Relaxed point defects in Ba3SrC6 (P1)

Each is one defect in a periodic cell, named by the atoms that it adds and removes. Nearby atoms may have rearranged, and its site needn't be the most stable one. Unless it was free, the lattice is the bulk crystal's, which may come from another functional.

N in place of one C atom (Ba15C29NSr5, charge +1), loosely relaxed in r2SCAN+rVV10:
50
Lattice="0.4224 -7.9813 5.3445 7.5731 4.1872 5.3359 -3.4779 2.2572 10.6752" pbc="T T T"
Ba 2.019 -0.9 3.879
C -1.003 -0.852 4.371
C 2.291 -3.568 5.253
C -0.343 -0.355 5.415
C -0.306 -5.922 6.417
N 2.761 -3.277 6.409
C 3.404 3.093 6.352
C 0.345 0.114 6.458
Sr 2.736 -5.943 6.748
Sr 3.305 0.358 6.712
Ba -0.126 -2.858 6.793
Ba 6.529 3.272 6.808
Ba -0.248 -5.871 9.238
Ba 2.984 -2.847 9.171
Ba 6.333 0.215 9.242
Ba 0.344 0.226 9.266
Ba 3.576 3.25 9.252
C 2.811 -5.807 9.403
C -2.63 0.244 9.419
C 3.383 0.266 9.382
C -0.024 -2.786 9.647
C 5.992 -2.746 9.64
C 3.294 -5.351 10.558
C -2.155 0.696 10.577
C 3.861 0.676 10.556
C 0.588 -2.26 10.704
C 6.624 -2.239 10.699
C 4.397 1.112 11.704
C -1.625 1.16 11.718
C 1.206 -1.733 11.762
C 1.788 4.336 11.795
Sr 4.289 -1.699 12.019
Sr -1.73 -1.626 12.002
Ba 0.918 -4.746 12.122
Sr 4.886 4.395 12.069
Ba 1.524 1.346 12.156
Ba 1.332 -1.71 14.53
Ba -2.027 -4.761 14.554
Ba 4.53 1.326 14.584
Ba 1.9 4.394 14.604
C -1.647 -1.609 14.747
C 4.334 -1.642 14.71
C 0.966 -4.643 15.003
C 1.469 1.344 15.089
C 4.829 -1.253 15.883
C 1.583 -4.141 16.071
C 2.139 1.906 16.095
C 5.367 -0.826 17.034
C 2.818 2.453 17.102
Ba 2.492 -0.601 17.461

N in place of one C atom (Ba15C29NSr5, charge -3), relaxed in r2SCAN+rVV10:
50
Lattice="0.4224 -7.9813 5.3445 7.5731 4.1872 5.3359 -3.4779 2.2572 10.6752" pbc="T T T"
Ba 2.015 -0.68 3.681
C 2.864 2.456 5.259
C -0.337 -0.366 5.371
C 0.358 0.082 6.416
C 3.462 2.777 6.41
Ba 0.508 -2.83 6.717
Sr 2.816 -5.342 6.763
Sr 3.352 -0.066 6.857
Ba 6.494 3.18 6.853
N 3.126 -2.781 7.053
Ba 0.35 0.217 9.206
Ba 3.559 3.261 9.178
Ba -0.252 -5.836 9.296
C 2.74 -5.737 9.413
Ba 6.396 0.262 9.38
C 3.407 0.247 9.532
Ba 3.141 -2.819 9.574
C 0.679 3.243 9.583
C 6.148 -2.864 9.734
C 0.013 -2.753 9.682
C 6.527 3.39 9.67
C -2.194 0.628 10.451
C 3.842 0.779 10.664
C 6.609 -2.27 10.827
C 0.604 -2.24 10.754
C -1.643 1.177 11.532
C 1.194 -1.735 11.843
C 4.313 1.306 11.8
C 7.08 -1.683 11.926
Sr -1.758 -1.593 11.884
Sr 4.9 4.264 12.029
Ba 0.937 -4.749 12.131
Sr 4.306 -1.456 12.177
Ba 1.383 1.342 12.151
C -1.81 -1.122 14.331
Ba -1.971 -4.803 14.641
Ba 1.151 -1.575 14.622
Ba 4.586 1.298 14.567
Ba 1.857 4.372 14.604
C 4.923 4.259 14.667
C 4.288 -1.644 14.8
C 1.536 1.456 15.024
C -1.638 -2.109 15.131
C 1.559 -4.155 16.03
C 4.845 -1.296 15.96
C 2.193 1.913 16.093
C 2.053 -3.599 17.137
C 5.453 -0.912 17.086
C 2.842 2.362 17.164
Ba 2.454 -0.588 17.534

N in place of one C atom (Ba15C29NSr5, charge -2, atomic moments summing to 0.4 μB), loosely relaxed in r2SCAN+rVV10:
50
Lattice="0.4224 -7.9813 5.3445 7.5731 4.1872 5.3359 -3.4779 2.2572 10.6752" pbc="T T T"
Ba 2.014 -0.734 3.717
C 2.875 2.456 5.276
C -0.336 -0.374 5.378
C 0.325 0.09 6.437
C 3.469 2.81 6.421
Sr 2.853 -5.371 6.792
Ba 0.486 -2.834 6.755
Sr 3.344 -0.056 6.837
Ba 6.492 3.202 6.821
N 3.126 -2.782 7.04
Ba 0.352 0.208 9.219
Ba 3.545 3.264 9.183
Ba -0.26 -5.85 9.288
C 2.746 -5.777 9.44
Ba 6.349 0.258 9.376
C 3.388 0.254 9.526
Ba 3.144 -2.832 9.55
C 0.016 -2.75 9.692
C 6.147 -2.83 9.72
C 6.575 3.36 9.654
C -2.175 0.645 10.472
C 3.834 0.776 10.66
C 0.608 -2.231 10.761
C 6.617 -2.25 10.818
C -1.622 1.178 11.559
C 1.194 -1.723 11.85
Sr -1.782 -1.606 11.836
C 4.322 1.3 11.788
C 7.089 -1.679 11.924
Sr 4.905 4.275 12.042
Ba 0.955 -4.733 12.123
Ba 1.397 1.359 12.138
Sr 4.305 -1.474 12.179
C -1.845 -1.226 14.298
Ba 4.576 1.283 14.534
Ba -1.992 -4.816 14.629
Ba 1.156 -1.588 14.623
Ba 1.878 4.378 14.608
C 4.928 4.29 14.685
C 4.286 -1.645 14.794
C 1.073 -4.679 14.926
C 1.537 1.441 15.012
C -1.64 -2.095 15.199
C 1.572 -4.135 16.032
C 4.842 -1.289 15.953
C 2.187 1.914 16.078
C 2.097 -3.606 17.137
C 5.452 -0.898 17.075
C 2.832 2.38 17.144
Ba 2.447 -0.571 17.535
